Relaxed structures from a DFT study of these cases:
- Mo(CO)6 adsorbed on a full inhibitor layer of 1,3-dimethylimidazol-2-ylidene (bound by IMe → C5H7N2* + ½ H2; 2.6 per nm²) on bare Mo(110)
- the reaction Mo(CO)6 → Mo(CO)5* + CO* at a full inhibitor layer of 1,3-dimethylimidazol-2-ylidene (bound by IMe → C5H7N2* + ½ H2; 2.6 per nm²) on bare Mo(110)
- Mo(CO)6 adsorbed on a full inhibitor layer of 1,3-dimethylimidazol-2-ylidene (bound by IMe → C5H7N2* + ½ H2; 2.6 per nm²), less one molecule per cell, on bare Mo(110)
- the reaction Mo(CO)6 → Mo(CO)5* + CO* at a full inhibitor layer of 1,3-dimethylimidazol-2-ylidene (bound by IMe → C5H7N2* + ½ H2; 2.6 per nm²), less one molecule per cell, on bare Mo(110)

They can include metastable forms and reference structures, such as a clean host or a free molecule. Learned potentials proposed many of the starting structures, and made any amorphous part.

A slab (C21H21Mo89N6O6), relaxed in r2SCAN+rVV10 with the first 44 atoms held:
143
Lattice="12.9631 0 0 -6.1003 11.8623 0 0 0 27.5" pbc="T T F"
Mo 6.482 0 6
Mo 9.15 0.539 6
Mo 11.819 1.078 6
Mo 1.525 1.618 6
Mo 4.194 2.157 6
Mo 6.863 2.696 6
Mo 9.532 3.235 6
Mo -0.762 3.774 6
Mo 1.906 4.314 6
Mo 4.575 4.853 6
Mo 7.244 5.392 6
Mo -3.05 5.931 6
Mo -0.381 6.47 6
Mo 2.288 7.01 6
Mo 4.957 7.549 6
Mo 7.625 8.088 6
Mo -2.669 8.627 6
Mo 0 9.166 6
Mo 2.669 9.706 6
Mo 5.338 10.245 6
Mo -4.957 10.784 6
Mo -2.288 11.323 6
Mo 0 0 8.223
Mo 2.669 0.539 8.223
Mo 5.338 1.078 8.223
Mo 8.007 1.618 8.223
Mo 10.676 2.157 8.223
Mo 0.381 2.696 8.223
Mo 3.05 3.235 8.223
Mo 5.719 3.774 8.223
Mo 8.388 4.314 8.223
Mo -1.906 4.853 8.223
Mo 0.763 5.392 8.223
Mo 3.431 5.931 8.223
Mo 6.1 6.47 8.223
Mo 8.769 7.01 8.223
Mo -1.525 7.549 8.223
Mo 1.144 8.088 8.223
Mo 3.813 8.627 8.223
Mo 6.482 9.166 8.223
Mo -3.813 9.706 8.223
Mo -1.144 10.245 8.223
Mo 1.525 10.784 8.223
Mo 4.194 11.323 8.223
Mo 1.517 1.617 10.433
Mo 6.849 2.69 10.436
Mo 9.533 3.224 10.45
Mo 1.92 4.3 10.436
Mo 7.26 5.386 10.437
Mo -3.053 5.972 10.434
Mo 2.661 9.725 10.431
Mo 9.149 0.542 10.459
Mo 11.823 1.071 10.476
Mo 4.186 2.147 10.471
Mo -0.741 3.77 10.452
Mo 4.586 4.868 10.465
Mo -0.386 6.462 10.483
Mo 2.295 7.009 10.473
Mo 4.972 7.559 10.468
Mo 7.642 8.084 10.472
Mo -2.663 8.657 10.463
Mo 0.004 9.148 10.452
Mo 5.332 10.236 10.463
Mo -4.973 10.8 10.478
Mo -2.289 11.314 10.477
Mo 0.365 11.855 10.473
Mo 12.881 0.018 12.595
Mo 2.612 0.542 12.649
Mo 8.028 1.644 12.604
Mo 3.09 3.243 12.606
Mo 5.688 3.78 12.626
Mo 8.374 4.275 12.569
Mo -1.979 4.84 12.564
Mo 8.855 6.998 12.597
Mo 1.187 8.145 12.567
Mo 3.825 8.649 12.647
Mo 1.532 10.799 12.582
Mo 4.183 11.343 12.586
Mo 5.429 1.149 12.688
Mo 10.655 2.155 12.65
Mo 0.308 2.799 12.65
Mo 0.809 5.421 12.721
Mo 3.351 5.897 12.67
Mo 6.131 6.486 12.665
Mo -1.411 7.545 12.696
Mo 6.527 9.179 12.739
Mo -3.84 9.668 12.735
Mo -1.144 10.247 12.673
C 4.357 0.209 14.274
C -1.124 6.076 14.302
C 4.382 6.86 14.289
C 9.477 5.278 14.41
C 2.524 1.915 14.523
C -1.455 3.722 14.541
C 0.012 3.998 14.644
C 6.138 5.085 14.573
N 3.058 0.596 14.749
N -2.071 5.06 14.684
N 0.144 5.486 14.736
N 4.311 8.259 14.719
N -1.618 10.69 14.732
H 9.239 6.274 14.832
N 5.67 6.438 14.766
C 6.544 7.561 14.786
C 5.706 8.755 14.787
C -2.997 10.142 14.777
C -3.885 11.307 14.765
H 3.255 2.673 14.869
H 5.338 4.393 14.896
H 8.924 4.5 14.958
H 1.587 1.988 15.066
H 11.054 2.967 15.19
H 7.028 4.946 15.178
H -4.807 11.373 15.328
H 7.458 7.476 15.359
H 0.554 3.533 15.47
H -3.122 9.362 15.523
H 5.853 9.526 15.536
H 2.478 8.213 15.706
H 0.188 10.932 15.733
H 0.717 7.105 15.885
C 3.487 8.577 15.883
C -0.784 10.472 15.915
H 1.769 5.677 16.036
C 0.735 6.018 15.959
H 3.451 9.663 15.98
O 7.387 2.443 16.089
H -0.654 9.398 16.053
O 11.86 0.211 16.153
C 8.228 2.029 16.74
C 11.002 0.628 16.784
H 0.154 5.7 16.832
H 3.902 8.126 16.793
H -1.25 10.916 16.803
C 10.556 3.192 18.02
O -1.894 4.212 17.963
Mo 9.616 1.368 18.118
O 1.936 10.451 18.186
C 2.516 11.436 18.162
C 10.877 0.742 19.604
C 8.383 2.097 19.582
O 11.564 0.398 20.45
O 7.714 2.5 20.415

A slab (C21H21Mo89N6O6), relaxed in r2SCAN+rVV10 with the first 44 atoms held:
143
Lattice="12.9631 0 0 -6.1003 11.8623 0 0 0 27.5" pbc="T T F"
Mo 6.482 0 6
Mo 9.15 0.539 6
Mo 11.819 1.078 6
Mo 1.525 1.618 6
Mo 4.194 2.157 6
Mo 6.863 2.696 6
Mo 9.532 3.235 6
Mo -0.762 3.774 6
Mo 1.906 4.314 6
Mo 4.575 4.853 6
Mo 7.244 5.392 6
Mo -3.05 5.931 6
Mo -0.381 6.47 6
Mo 2.288 7.01 6
Mo 4.957 7.549 6
Mo 7.625 8.088 6
Mo -2.669 8.627 6
Mo 0 9.166 6
Mo 2.669 9.706 6
Mo 5.338 10.245 6
Mo -4.957 10.784 6
Mo -2.288 11.323 6
Mo 0 0 8.223
Mo 2.669 0.539 8.223
Mo 5.338 1.078 8.223
Mo 8.007 1.618 8.223
Mo 10.676 2.157 8.223
Mo 0.381 2.696 8.223
Mo 3.05 3.235 8.223
Mo 5.719 3.774 8.223
Mo 8.388 4.314 8.223
Mo -1.906 4.853 8.223
Mo 0.763 5.392 8.223
Mo 3.431 5.931 8.223
Mo 6.1 6.47 8.223
Mo 8.769 7.01 8.223
Mo -1.525 7.549 8.223
Mo 1.144 8.088 8.223
Mo 3.813 8.627 8.223
Mo 6.482 9.166 8.223
Mo -3.813 9.706 8.223
Mo -1.144 10.245 8.223
Mo 1.525 10.784 8.223
Mo 4.194 11.323 8.223
Mo 6.453 0.021 10.438
Mo 9.159 0.539 10.448
Mo 1.499 1.61 10.447
Mo 6.846 2.717 10.435
Mo 9.513 3.241 10.436
Mo 7.266 5.389 10.434
Mo -3.046 5.965 10.442
Mo -2.652 8.645 10.448
Mo 0.021 9.153 10.449
Mo 5.348 10.221 10.443
Mo -4.955 10.785 10.444
Mo 11.825 1.068 10.476
Mo 4.166 2.151 10.452
Mo -0.757 3.758 10.484
Mo 1.909 4.292 10.45
Mo 4.579 4.865 10.463
Mo -0.37 6.456 10.482
Mo 2.3 7.011 10.503
Mo 4.962 7.557 10.477
Mo 7.65 8.081 10.467
Mo 2.672 9.721 10.451
Mo -2.283 11.316 10.45
Mo 2.652 0.509 12.607
Mo 3.074 3.227 12.609
Mo 5.676 3.769 12.595
Mo 8.385 4.332 12.627
Mo -1.98 4.82 12.64
Mo 6.149 6.472 12.614
Mo 8.873 7 12.609
Mo 1.195 8.144 12.638
Mo -1.182 10.255 12.632
Mo 1.489 10.846 12.564
Mo 6.799 11.857 12.615
Mo 5.382 1.124 12.657
Mo 7.94 1.714 12.712
Mo 10.57 2.197 12.676
Mo 0.818 5.391 12.722
Mo 3.393 5.859 12.691
Mo -1.361 7.575 12.658
Mo 3.923 8.602 12.72
Mo 6.557 9.188 12.703
Mo -3.831 9.665 12.714
Mo 4.225 11.285 12.678
Mo 0.368 2.748 12.767
C 11.429 0.914 14.019
C 2.937 10.371 14.09
C 4.317 0.147 14.214
O 1.987 9.425 14.235
C -1.047 6.197 14.287
C 4.554 6.753 14.279
O -0.24 1.186 14.365
C 6.897 2.03 14.407
C 2.547 1.903 14.528
C 6.301 4.975 14.504
C 9.546 5.412 14.48
N 3.039 0.558 14.715
C -1.394 3.907 14.676
C 0.075 4.151 14.699
N -1.995 5.212 14.736
N 0.223 5.625 14.738
N 5.856 6.319 14.725
C 6.732 7.44 14.721
N -1.653 10.641 14.699
H 5.461 4.316 14.793
H 9.354 6.456 14.8
N 4.507 8.119 14.78
C 5.896 8.637 14.777
C -3.028 10.114 14.794
C -3.894 11.276 14.782
H 3.326 2.609 14.874
H 1.636 1.996 15.108
H 9.014 4.723 15.141
H 7.148 4.756 15.147
Mo 9.638 0.319 15.177
H 11.13 3.135 15.293
H 7.656 7.349 15.276
H -4.845 11.368 15.288
O 6.429 2.226 15.476
H 0.656 3.683 15.492
H -3.151 9.33 15.534
H 6.072 9.381 15.549
H 0.161 10.953 15.645
H 0.859 7.285 15.8
C 0.818 6.204 15.938
C -0.783 10.461 15.862
H 2.834 7.887 16.02
H -0.611 9.394 16.009
C 9.267 2.032 16.12
H 1.828 5.811 16.055
C 3.854 8.243 16.091
H 3.854 9.287 16.39
C 5.011 11.782 16.372
C 2.389 11.37 16.601
O 9.015 2.993 16.715
H 0.208 5.968 16.816
H 4.412 7.647 16.821
H -1.234 10.905 16.754
O 5.942 11.508 17.011
O 1.861 10.857 17.49
